Relaxed surfaces of MoTi4TeB2H (P4/mbm)

Miller indices refer to the conventional cell with roughly a = 6.2 Å, c = 6.0 Å. A slab's termination, or an adsorbate's site, needn't be the most stable one. Unless it was free, the lattice is the bulk crystal's, which may come from another functional.

A (001) slab (8 B, 4 H, 4 Mo, 4 Te and 16 Ti atoms), relaxed in r2SCAN:
36
Lattice="6.191 0 0 0 6.191 0 0 0 26.8669" pbc="T T F"
Te 3.12 2.963 7.305
H 2.377 5.68 7.929
Ti 1.94 1.037 8.939
Ti 5.108 1.961 8.95
Ti 1.161 4.346 8.878
Ti 4.114 5.146 8.91
B 0.691 2.479 10.318
Mo 3.098 3.134 10.328
B 5.523 3.82 10.293
Mo 6.176 0.032 10.375
B 3.751 0.709 10.367
B 2.414 5.549 10.452
Ti 2.031 1.128 11.835
Ti 5.143 2.115 11.808
Ti 1.037 4.169 11.83
Ti 4.169 5.154 11.82
H 3.089 0.06 13.448
Te 6.185 0.055 13.399
H 0.008 3.155 13.377
Te 3.103 3.151 13.426
Ti 2.06 1.074 14.996
Ti 5.12 2.058 15.006
Ti 1.066 4.224 14.991
Ti 4.145 5.211 15.017
B 0.683 2.454 16.374
Mo -0.001 0.038 16.497
B 3.765 0.725 16.533
Mo 3.113 3.128 16.45
B 5.537 3.804 16.459
B 2.406 5.575 16.507
Ti 1.936 1.251 17.947
Ti 5.175 2.05 17.915
Ti 1.157 4.133 17.887
Ti 4.18 5.056 17.876
H 0.72 2.584 18.897
Te 6.168 6.058 19.52

A (311) slab (24 B, 12 H, 12 Mo, 12 Te and 48 Ti atoms), relaxed in r2SCAN with the first 42 atoms held:
108
Lattice="8.6797 0 0 -4.1117 14.4148 0 0 0 25.8819" pbc="T T F"
Ti 4.133 4.644 10.898
Ti 6.341 7.036 10.921
Te 0.076 2.589 11.077
Te -1.98 9.796 11.077
Ti -1.621 12.557 11.233
Ti 4.699 0.534 11.257
B 1.861 9.054 11.498
B 4.915 2.731 11.919
Ti 1.926 6.673 11.862
Ti 4.134 9.064 11.886
H 2.284 4.548 12.009
Mo 6.624 4.548 12.009
H 0.228 11.756 12.009
Mo 4.568 11.756 12.009
Ti 0.434 0.033 12.132
B -0.347 6.365 12.099
Ti 2.642 2.424 12.156
B 2.707 0.043 12.52
Ti -0.131 8.563 12.761
Ti 2.077 10.954 12.785
Te 4.492 6.508 12.941
Te 2.436 13.715 12.941
Ti 6.907 2.061 13.097
Ti 0.435 4.452 13.12
B -2.403 12.972 13.362
Ti -2.338 10.591 13.726
Ti -0.13 12.982 13.75
B 0.651 6.65 13.783
H 0.076 1.26 13.873
Mo 4.416 1.26 13.873
H -1.98 8.467 13.873
Mo 2.36 8.467 13.873
Ti 4.85 3.952 13.996
Ti -1.622 6.343 14.02
B 4.069 10.284 13.963
B 7.123 3.962 14.384
Ti 1.925 0.458 14.649
Ti 4.285 12.482 14.625
Te 2.284 3.219 14.805
Te 0.228 10.426 14.805
Ti 2.643 5.98 14.961
Ti 4.851 8.371 14.984
Te 6.361 2.129 7.126
Ti 6.999 4.821 7.633
Ti 0.349 7.249 7.709
B 1.7 0.997 7.932
H -2.419 10.886 8.085
Ti -2.464 13.206 8.131
Ti 3.862 1.288 8.207
Mo 4.544 4.003 8.381
H 0.033 4.079 8.397
Ti 5.044 6.694 8.443
B 0.696 9.291 8.385
Ti -1.533 8.965 8.467
Mo 2.392 11.03 8.468
B 4.115 12.921 8.595
Ti 8.387 0.676 8.872
Ti 1.916 2.986 8.942
B -1.482 6.636 8.908
Te 2.409 5.836 8.951
Te 0.189 13.073 9.064
Ti 4.773 10.948 9.348
Ti 2.7 8.673 9.364
B 6.174 5.153 9.684
Ti 6.175 2.763 9.942
Ti -0.205 5.123 9.998
H 6.457 0.643 10.077
H 4.526 7.877 10.066
B -3.613 13.196 10.095
Mo 2.203 0.61 10.183
B 3.876 2.448 10.211
Mo 0.161 7.836 10.202
Ti 0.611 10.557 10.292
Ti 2.752 12.9 10.293
B 2.858 10.543 10.674
B 6.104 2.467 15.225
Ti 6.203 0.13 15.609
Ti -0.314 2.467 15.58
B 5.082 10.561 15.629
Mo 0.158 5.194 15.694
Mo -1.927 12.391 15.691
H 4.463 5.192 15.751
B -0.207 14.199 15.78
Ti 0.562 7.921 15.914
Ti 2.809 10.23 15.933
H 2.457 12.22 16.113
B 2.844 7.856 16.187
Ti 4.144 2.002 16.546
Ti 6.299 4.35 16.536
Te -4.06 14.379 16.836
Te -2.012 7.146 16.869
Ti -1.668 10.002 16.894
B 1.841 6.415 17.033
Ti 0.504 12.305 16.958
B 4.825 0.048 17.302
Ti 1.902 4.082 17.426
Ti 4.016 6.341 17.443
Mo 6.541 1.984 17.466
B -0.372 3.723 17.492
H 0.328 9.003 17.506
Mo 4.486 9.005 17.492
H 2.582 1.788 17.646
Ti 4.99 11.661 17.616
Ti -1.403 14.172 17.728
B -1.5 11.959 17.946
Ti -0.003 5.745 18.185
Ti 2.148 8.416 18.19
Te 4.534 3.867 18.726

A (211) slab (20 B, 10 H, 10 Mo, 10 Te and 40 Ti atoms), relaxed in r2SCAN with the first 32 atoms held:
90
Lattice="8.6797 0 0 0.1521 10.6603 0 0 0 27.0731" pbc="T T F"
Ti 8.549 7.322 11.313
Ti 4.85 2.566 11.722
Ti 2.077 9.673 11.754
B 0.651 5.26 11.984
B 7.123 2.508 12.105
Ti 7.058 4.916 12.163
Te 2.284 1.703 12.39
Mo 2.36 7.033 12.39
H 6.7 7.033 12.39
Ti 6.342 9.151 12.617
B 6.125 0.898 12.675
B 4.069 8.807 12.796
Ti 2.643 4.394 13.026
Ti 8.398 0.841 13.058
Ti 4.851 6.745 13.467
Mo 0.152 3.469 13.65
H 4.492 3.469 13.65
Te 0.228 8.8 13.65
Ti 4.133 0.194 13.833
Ti 0.586 6.098 14.242
Ti 6.341 2.545 14.274
B 5.067 8.792 14.504
B 2.859 6.041 14.625
Ti 2.794 8.449 14.683
Te 6.7 5.236 14.91
H 2.436 10.566 14.91
Mo 6.776 10.566 14.91
Ti 1.926 2.023 15.137
B 1.861 4.431 15.195
B 8.333 1.679 15.316
Ti 7.059 7.927 15.546
Ti 4.134 4.373 15.578
H 5.949 0.233 7.123
Te 2.042 5.488 7.135
Ti 6.003 2.095 7.557
Mo 2.438 10.576 7.615
B 6.085 4.305 7.763
B 3.914 1.739 8.02
Ti 8.252 4.485 8.077
Ti 2.765 8.046 8.076
Te 8.663 1.708 8.421
Ti 4.796 10.343 8.394
Ti 4.085 3.82 8.621
Mo 0.226 7.097 8.696
H 4.469 7.237 8.755
Ti 6.313 6.058 9.123
Ti 0.682 9.705 9.333
B 4.888 1.722 9.52
B 2.916 9.659 9.648
Ti 2.553 1.352 9.658
Te 6.783 8.804 9.709
H 2.149 3.518 9.791
Mo 6.6 3.483 9.904
Ti 1.888 5.613 10.03
B 8.279 5.285 10.247
B 1.902 8.01 10.189
Ti 6.899 0.856 10.492
Ti 4.191 7.967 10.504
Ti 0.415 3.215 10.913
Te 4.47 5.25 11.086
H 0.219 10.623 11.149
Mo 4.578 10.597 11.168
Ti 0.624 10.257 15.978
Te 4.498 1.687 16.194
H 0.227 6.959 16.212
Mo 4.564 7.025 16.171
Ti 8.542 3.726 16.405
Ti 2.042 6.067 16.821
Ti 5.005 9.684 16.841
B 0.667 1.645 16.983
B 7.288 9.581 17.061
Ti 7.081 1.278 17.233
Mo 2.32 3.444 17.373
Te 2.429 8.728 17.565
Ti 6.35 5.657 17.732
B 6.301 8.031 17.669
H 6.837 3.197 17.786
B 4.029 5.203 17.76
Ti 8.48 7.916 18.038
Ti 2.58 0.841 18.117
Ti 4.775 3.133 18.591
H 4.724 10.344 18.64
Mo 0.257 10.465 18.576
Ti 4.467 7.238 18.78
Te 0.214 5.26 18.961
Ti 0.517 2.363 19.122
Ti 6.621 9.809 19.147
B 4.901 5.198 19.301
B 2.751 2.548 19.495
Ti 2.842 4.682 19.681

A (210) slab (16 B, 8 H, 8 Mo, 8 Te and 32 Ti atoms), relaxed in r2SCAN with the first 29 atoms held:
72
Lattice="6.0835 0 0 0 13.8436 0 0 0 25.4621" pbc="T T F"
Ti 1.467 2.751 11.036
Ti 4.616 2.751 11.036
H 3.042 4.153 11.503
Ti 1.467 8.773 11.486
Ti 4.616 8.773 11.486
Mo 0 11.075 11.503
Te 3.042 11.075 11.503
Ti 1.467 13.376 11.521
Ti 4.616 13.376 11.521
Ti 1.467 5.555 11.97
Ti 4.616 5.555 11.97
B 0 3.84 12.441
B 0 7.368 12.575
Mo 0 1.384 12.887
Te 3.042 1.384 12.887
H 3.042 8.306 12.887
B 0 9.244 13.2
B 0 12.772 13.334
Ti 1.467 11.057 13.804
Ti 4.616 11.057 13.804
Ti 1.467 3.236 14.254
Ti 4.616 3.236 14.254
Mo 0 5.537 14.272
Te 3.042 5.537 14.272
Ti 1.467 7.839 14.289
Ti 4.616 7.839 14.289
H 3.042 12.459 14.272
Ti 1.467 0.017 14.739
Ti 4.616 0.017 14.739
Te 3.042 12.554 7.154
H 3.042 5.6 7.649
Mo 0 12.446 7.571
B 0 6.586 7.854
B 0 9.961 8.022
Ti 1.374 8.274 8.244
Ti 4.709 8.274 8.244
H 3.042 9.571 8.341
Te 3.042 2.747 8.515
Ti 1.412 5.123 8.672
Ti 4.672 5.123 8.672
Ti 1.463 0.404 8.827
Ti 4.62 0.404 8.827
Mo 0 2.706 8.824
Ti 1.479 11.121 9.145
Ti 4.604 11.121 9.145
B 0 9.385 9.735
B 0 12.837 9.839
Te 3.042 6.943 10.11
Mo 0 6.931 10.175
H 3.042 13.812 10.175
B 0 0.95 10.474
B 0 4.479 10.533
B 0 12.141 15.207
B 0 1.836 15.299
H 3.042 2.723 15.633
Mo 0 9.678 15.589
Te 3.042 9.699 15.748
B 0 3.714 15.907
B 0 7.212 16.013
Ti 1.444 5.445 16.62
Ti 4.639 5.445 16.62
Mo 0 0.137 16.943
Ti 1.456 2.356 16.943
Ti 4.628 2.356 16.943
Ti 1.316 11.542 17.012
Ti 4.768 11.542 17.012
Te 3.042 13.835 17.35
H 3.042 6.779 17.424
Ti 1.37 8.282 17.522
Ti 4.714 8.282 17.522
B 0 6.646 17.691
B 0 10.002 17.912

A (110) slab (12 B, 6 H, 6 Mo, 6 Te and 24 Ti atoms), relaxed in r2SCAN:
54
Lattice="6.0835 0 0 0 8.7554 0 0 0 27.8331" pbc="T T F"
Te 3.042 0.174 7.146
Mo 0 4.311 7.647
Ti 1.474 2.249 8.207
Ti 4.61 2.249 8.207
B 0 6.503 8.793
H 3.042 6.375 9.237
Ti 1.402 8.087 9.373
Ti 4.682 8.087 9.373
Ti 1.472 5.011 9.483
Ti 4.612 5.011 9.483
B 0 1.221 9.595
H 3.042 2.364 9.567
B 0 3.187 9.633
B 0 6.547 10.569
Ti 1.495 2.189 11.044
Ti 4.589 2.189 11.044
Te 3.042 8.709 11.618
Mo 0 8.743 11.713
Mo 0 4.375 11.766
Te 3.042 4.408 11.751
Ti 1.465 6.577 12.459
Ti 4.619 6.577 12.459
B 0 2.162 12.946
Ti 1.481 0.684 13.917
Ti 4.602 0.684 13.917
H 3.042 2.121 13.917
Ti 1.459 3.658 13.917
Ti 4.625 3.658 13.917
B 0 5.579 13.917
H 3.042 6.594 13.917
B 0 7.562 13.917
B 0 2.162 14.887
Ti 1.465 6.577 15.374
Ti 4.619 6.577 15.374
Mo 0 4.375 16.067
Te 3.042 4.408 16.082
Mo 0 8.743 16.12
Te 3.042 8.709 16.215
Ti 1.495 2.189 16.789
Ti 4.589 2.189 16.789
B 0 6.547 17.265
B 0 1.221 18.238
B 0 3.187 18.201
H 3.042 2.364 18.266
Ti 1.472 5.011 18.35
Ti 4.612 5.011 18.35
Ti 1.402 8.087 18.46
Ti 4.682 8.087 18.46
H 3.042 6.375 18.596
B 0 6.503 19.04
Ti 1.474 2.249 19.626
Ti 4.61 2.249 19.626
Mo 0 4.311 20.186
Te 3.042 0.174 20.687

A (201) slab (16 B, 8 H, 8 Mo, 8 Te and 32 Ti atoms), relaxed in r2SCAN:
72
Lattice="6.191 0 0 0 13.6515 0 0 0 25.7355" pbc="T T F"
Mo 0.267 13.527 7.594
Ti 4.198 11.983 7.756
Ti 5.02 5.057 7.929
B 0.545 6.427 8.123
B 2.319 13.146 8.177
H 3.558 3.679 8.272
Te 0.091 2.613 8.482
Ti 1.965 4.767 8.537
Te 3.036 9.521 8.47
Ti 0.917 11.335 8.565
H 5.963 9.67 8.805
Ti 4.132 0.672 8.869
Ti 5.099 7.657 8.934
B 3.755 5.84 9.632
B 5.496 12.568 9.553
Ti 2.015 7.234 9.656
Ti 1.005 0.363 9.931
Mo 6.135 5.493 10.187
Mo 3.105 12.207 10.167
Ti 4.163 3.703 10.301
Ti 5.114 10.439 10.357
B 2.394 5.177 10.729
B 0.695 11.888 10.783
Ti 1.057 3.238 11.174
Ti 2.09 9.996 11.239
Te 3.135 1.341 11.418
Te 0.017 8.139 11.44
H 0.015 1.369 11.496
H 3.147 8.206 11.54
Ti 4.117 6.315 11.77
Ti 5.165 13.078 11.778
B 5.491 4.346 12.245
B 3.797 11.142 12.291
Ti 1.041 5.822 12.606
Ti 2.058 12.612 12.615
Mo 3.096 4.047 12.854
Mo 0.001 10.815 12.882
Ti 5.154 2.25 13.121
Ti 4.137 9.04 13.129
B 0.702 3.72 13.444
B 2.396 10.516 13.491
Ti 2.07 1.784 13.957
Ti 1.021 8.547 13.965
H 0.052 6.656 14.196
H 3.11 13.493 14.239
Te 3.113 6.723 14.295
Te 0.04 13.521 14.318
Ti 5.185 4.866 14.496
Ti 4.153 11.624 14.562
B 3.79 2.974 14.952
B 5.489 9.685 15.006
Ti 2.019 4.423 15.379
Ti 1.068 11.159 15.435
Mo 3.04 9.369 15.548
Mo 0.009 2.655 15.569
Ti 4.1 0.847 15.805
Ti 5.111 7.628 16.079
B 0.66 9.022 16.103
B 2.401 2.294 16.183
Ti 2.004 7.205 16.801
Ti 1.036 0.539 16.867
H 2.867 5.192 16.931
Ti 4.012 3.527 17.17
Ti 5.06 10.095 17.199
Te 6.131 5.341 17.266
Te 3.186 12.248 17.253
H 0.463 11.183 17.464
B 5.414 1.716 17.559
B 3.64 8.435 17.612
Ti 1.925 9.805 17.806
Ti 1.102 2.879 17.979
Mo 3.362 1.335 18.142

A (301) slab (24 B, 12 H, 12 Mo, 12 Te and 48 Ti atoms), relaxed in r2SCAN:
108
Lattice="6.191 0 0 0 19.2719 0 0 0 26.4161" pbc="T T F"
Ti 0.84 3.635 7.516
Te 3.058 1.991 7.575
Ti 5.029 16.65 7.699
B 0.542 18.044 7.707
H 5.95 1.967 7.956
Mo 0.312 11.433 8.088
H 3.564 15.351 8.222
Ti 5.079 0.094 8.334
Ti 0.902 6.303 8.298
Ti 1.962 16.461 8.327
B 5.514 4.867 8.352
Ti 4.238 9.901 8.504
Te 0.109 14.288 8.56
B 2.354 11.141 8.721
Mo 3.016 4.691 8.794
Ti 2.015 19.076 9.105
Ti 4.181 12.404 9.24
B 3.748 17.667 9.272
Ti 5.103 2.958 9.35
Ti 0.986 9.403 9.392
Te 3.095 7.536 9.513
H 6.104 7.66 9.537
B 0.678 4.467 9.562
Mo 6.141 17.401 9.874
Ti 2.079 2.698 10.23
B 5.532 10.757 10.167
Ti 4.173 15.638 10.226
Ti 5.122 5.8 10.294
Ti 1.017 12.26 10.325
B 2.397 17.162 10.445
Te 0.033 0.895 10.791
H 3.152 0.985 10.774
Mo 3.136 10.542 10.837
B 3.782 3.977 11.085
Ti 1.058 15.297 11.149
Ti 2.05 5.484 11.166
Ti 5.116 8.783 11.269
Ti 4.116 18.421 11.327
B 0.718 10.275 11.49
Te 3.149 13.439 11.656
H 0.031 13.482 11.739
Mo 0.003 3.741 11.765
B 5.5 16.542 12.075
Ti 2.1 8.461 12.163
Ti 1.054 18.048 12.233
Ti 4.141 2.052 12.273
Ti 5.189 11.589 12.302
B 2.394 3.551 12.378
H 3.115 6.657 12.646
Te 0.02 6.646 12.668
Mo 3.108 16.315 12.706
B 3.808 9.745 13.074
Ti 1.054 1.729 13.24
Ti 4.15 4.821 13.176
Ti 2.071 11.251 13.206
Ti 5.167 14.571 13.21
B 0.712 16.077 13.342
Mo 0.012 9.507 13.71
Te 3.116 19.175 13.748
H 0.019 19.164 13.77
B 5.489 2.999 14.038
Ti 1.045 4.498 14.143
Ti 2.094 14.233 14.114
Ti 4.149 7.774 14.183
B 2.404 9.28 14.341
Ti 5.195 17.361 14.253
Mo 3.098 2.808 14.652
H 3.126 12.34 14.677
Te 0.054 12.383 14.76
B 3.813 15.547 14.927
Ti 1.02 7.4 15.089
Ti 2.02 17.038 15.147
Ti 5.146 1.066 15.25
B 0.687 2.573 15.331
Ti 4.153 10.525 15.267
H 0.056 5.565 15.642
Te 3.128 5.655 15.625
Mo 0.04 15.28 15.579
B 5.492 8.66 15.971
Ti 2.026 0.75 16.123
Ti 4.112 13.562 16.091
Ti 5.174 3.852 16.186
Ti 1.078 10.184 16.19
B 2.436 15.064 16.249
Mo 3.045 8.421 16.542
B 3.773 2.082 16.854
H 3.008 18.162 16.879
Te 0 18.286 16.903
Ti 4.082 16.419 17.024
Ti 2.007 3.592 17.066
B 0.652 8.155 17.144
Ti 1.086 13.418 17.176
Ti 5.111 6.746 17.311
Mo 6.111 1.859 17.622
B 5.449 14.681 17.695
Te 3.205 11.534 17.856
Ti 1.143 15.921 17.912
Ti 3.998 0.246 18.119
B 2.419 1.683 18.064
Ti 1.984 6.456 18.082
Ti 5.058 9.361 18.089
H 0.468 10.471 18.194
Mo 3.408 14.389 18.328
H 2.854 4.583 18.46
B 3.638 7.778 18.709
Ti 1.933 9.172 18.717
Te 6.153 4.559 18.841
Ti 3.935 2.915 18.9

A (100) slab (8 B, 4 H, 4 Mo, 4 Te and 16 Ti atoms), relaxed in r2SCAN:
36
Lattice="6.0835 0 0 0 6.191 0 0 0 26.0763" pbc="T T F"
Ti 1.367 4.075 7.515
Ti 4.717 4.075 7.515
B 0 2.472 7.915
Te 3.042 0.027 8.141
H 3.042 3.008 8.133
Mo 0 6.176 8.408
B 0 3.804 9.233
Ti 1.492 2.035 9.47
Ti 4.591 2.035 9.47
Ti 1.493 5.173 10.403
Ti 4.591 5.173 10.403
B 0 0.706 10.787
H 3.042 0.01 11.403
Mo 0 3.116 11.526
Te 3.042 3.13 11.506
B 0 5.498 12.168
Ti 1.46 1.057 12.519
Ti 4.623 1.057 12.519
Ti 1.46 4.152 13.557
Ti 4.623 4.152 13.557
B 0 2.402 13.909
Mo 0 0.02 14.55
Te 3.042 0.035 14.57
H 3.042 3.106 14.674
B 0 3.802 15.289
Ti 1.493 2.078 15.673
Ti 4.591 2.078 15.673
Ti 1.492 5.13 16.607
Ti 4.591 5.13 16.607
B 0 0.708 16.843
Mo 0 3.08 17.669
Te 3.042 3.123 17.935
H 3.042 6.103 17.943
B 0 5.568 18.161
Ti 1.367 0.979 18.562
Ti 4.717 0.979 18.562

A (212) slab (24 B, 12 H, 12 Mo, 12 Te and 48 Ti atoms), relaxed in r2SCAN with the first 45 atoms held:
108
Lattice="8.6797 0 0 4.2638 13.1204 0 0 0 27.6042" pbc="T T F"
B 8.333 0.873 11.523
Ti 4.133 7.727 11.732
Ti 11.322 12.082 11.706
Te 4.492 0.051 11.755
Ti 1.926 1.141 11.804
Ti 9.115 5.496 11.778
H 2.284 6.611 11.755
Mo 6.624 6.611 11.755
B 4.915 12.35 11.986
Ti 6.341 2.116 12.064
Ti 8.398 8.651 12.136
B 6.125 9.035 12.085
H 4.492 2.973 12.778
Mo 8.832 2.973 12.778
Te 10.964 9.533 12.778
Ti 4.85 10.415 13.421
Ti 2.643 3.829 13.493
B 7.123 10.031 13.472
B 8.333 6.716 13.571
Ti 8.549 0.449 13.779
Ti 7.058 4.804 13.753
Te 4.492 5.894 13.802
Ti 9.115 11.339 13.825
Mo 6.624 12.454 13.802
H 10.964 12.454 13.802
Ti 10.606 6.984 13.851
B 9.331 5.072 14.033
B 1.861 1.757 14.132
Ti 6.341 7.958 14.112
Ti 4.134 1.373 14.184
Te 6.7 2.255 14.826
H 4.492 8.815 14.826
Mo 8.832 8.815 14.826
B 2.859 2.753 15.52
Ti 9.266 3.137 15.468
Ti 11.323 9.672 15.54
B 8.333 12.559 15.618
Mo 2.36 5.176 15.85
H 6.7 5.176 15.85
Ti 8.549 6.292 15.827
Ti 7.058 10.646 15.801
Te 4.492 11.736 15.85
Ti 4.851 4.061 15.873
Ti 10.606 12.827 15.899
B 9.331 10.914 16.081
Ti 11.14 12.69 7.52
Ti 4.663 6.694 7.856
B 5.152 0.737 8.003
Ti 6.254 2.716 7.96
Ti 3.937 9.979 8.187
B 10.595 10.691 8.172
H 7.906 3.824 8.407
Te 6.505 10.949 8.521
Mo 4.397 4.489 8.822
Ti 9.124 11.922 9.182
Ti 6.794 5.226 9.346
Te 8.731 7.271 9.523
B 3.968 8.114 9.527
B 11.453 11.528 9.463
Ti 4.145 1.893 9.61
Ti 4.722 12.806 9.729
Mo 6.653 0.798 9.791
Ti 2.658 6.325 9.762
Ti 6.191 8.394 9.774
H 2.091 0.853 9.881
Ti 10.623 9.371 9.948
Ti 8.33 2.746 10.039
B 4.921 6.507 10.029
B 6.057 3.177 10.133
Te 2.224 3.712 10.63
H 8.686 10.191 10.712
Mo 4.446 10.253 10.727
B 7.111 4.191 11.404
Ti 4.804 4.564 11.411
Ti 6.916 11.103 11.427
Ti 2.057 0.679 16.172
Ti 4.201 7.222 16.198
B 10.572 7.588 16.194
Mo 4.505 1.523 16.876
H 8.955 1.613 16.87
Te 6.767 8.114 16.98
B 2.948 8.614 17.476
Ti 7.049 2.4 17.582
B 4.095 5.275 17.619
Ti 9.344 8.996 17.556
H 6.788 10.985 17.651
Ti 6.326 5.514 17.804
Ti 2.831 3.382 17.888
Mo 10.975 10.995 17.87
Ti 8.479 12.077 17.877
B 5.109 3.648 18.025
Te 8.949 4.528 18.037
Ti 4.842 9.927 17.987
B 6.155 0.306 18.219
Ti 2.242 6.55 18.256
Ti 12.724 12.999 18.43
Mo 4.6 7.345 18.805
Te 2.396 0.729 19.006
H 9.844 7.85 19.138
B 7.004 1.248 19.484
Ti 4.855 1.946 19.493
B 3.864 11.051 19.606
Mo 6.657 3.624 19.705
Ti 11.437 9.013 19.684
H 3.326 3.333 19.806
Ti 4.407 4.89 19.819
Te 8.952 10.407 20.065
Ti 10.911 12.321 20.215

A (310) slab (24 B, 12 H, 12 Mo, 12 Te and 48 Ti atoms), relaxed in r2SCAN with the first 38 atoms held:
108
Lattice="6.0835 0 0 0 19.5777 0 0 0 26.4466" pbc="T T F"
H 3.042 4.894 11.266
H 3.042 14.683 11.266
B 0 5.779 11.708
Ti 1.467 16.005 11.926
Ti 4.616 16.005 11.926
Ti 1.467 19.26 11.902
Ti 4.616 19.26 11.902
Mo 0 1.958 12.244
Te 3.042 1.958 12.244
Mo 0 11.747 12.244
Te 3.042 11.747 12.244
B 0 14.241 12.15
B 0 9.252 12.339
Ti 1.467 4.234 12.587
Ti 4.616 4.234 12.587
Ti 1.467 7.488 12.562
Ti 4.616 7.488 12.562
B 0 17.714 12.781
H 3.042 8.81 13.223
H 3.042 18.599 13.223
B 0 19.483 13.666
Ti 1.467 10.132 13.884
Ti 4.616 10.132 13.884
Ti 1.467 13.386 13.859
Ti 4.616 13.386 13.859
B 0 8.368 14.108
Mo 0 5.873 14.202
Te 3.042 5.873 14.202
Mo 0 15.662 14.202
Te 3.042 15.662 14.202
B 0 3.379 14.297
Ti 1.467 1.615 14.52
Ti 4.616 1.615 14.52
Ti 1.467 17.938 14.545
Ti 4.616 17.938 14.545
B 0 11.841 14.739
H 3.042 2.937 15.181
H 3.042 12.726 15.181
H 3.042 16.569 7.653
Te 3.042 13.62 8.021
B 0 17.568 7.993
Te 3.042 3.942 8.131
Ti 1.307 8.263 8.088
Ti 4.776 8.263 8.088
Ti 1.442 11.25 8.081
Ti 4.641 11.25 8.081
B 0 6.46 8.41
Mo 0 13.524 8.377
Mo 0 3.932 8.485
B 0 1.331 8.636
Ti 1.411 16.01 8.586
Ti 4.672 16.01 8.586
Ti 1.376 19.198 8.622
Ti 4.708 19.198 8.622
H 3.042 0.85 8.861
B 0 9.863 9.045
H 3.042 10.735 9.341
B 0 11.594 9.796
Ti 1.464 2.33 9.91
Ti 4.62 2.33 9.91
Ti 1.465 5.503 9.909
Ti 4.619 5.503 9.909
B 0 0.528 10.248
Te 3.042 7.796 10.232
Mo 0 7.836 10.348
B 0 15.134 10.349
Mo 0 17.606 10.338
Te 3.042 17.627 10.272
Ti 1.464 13.343 10.52
Ti 4.619 13.343 10.52
Ti 1.511 10.098 10.674
Ti 4.573 10.098 10.674
B 0 3.981 10.821
B 0 13.624 15.626
Ti 1.506 7.519 15.761
Ti 4.577 7.519 15.761
Ti 1.472 4.282 15.918
Ti 4.612 4.282 15.918
Mo 0 0.009 16.1
B 0 2.507 16.057
Mo 0 9.774 16.1
Te 3.042 9.811 16.221
B 0 17.077 16.198
Te 3.042 0.021 16.256
Ti 1.459 12.104 16.548
Ti 4.624 12.104 16.548
Ti 1.467 15.277 16.53
Ti 4.616 15.277 16.53
B 0 6.023 16.643
H 3.042 6.816 17.055
B 0 7.741 17.388
H 3.042 16.759 17.558
Ti 1.317 1.677 17.77
Ti 4.767 1.677 17.77
B 0 16.258 17.817
Ti 1.37 17.965 17.825
Ti 4.713 17.965 17.825
Mo 0 13.668 17.968
Mo 0 4.102 18.078
B 0 11.114 18.051
Te 3.042 13.673 18.315
Ti 1.45 6.356 18.352
Ti 4.634 6.356 18.352
Ti 1.318 9.305 18.363
Ti 4.766 9.305 18.363
B 0 0.047 18.457
Te 3.042 3.923 18.455
H 3.042 7.949 19.07
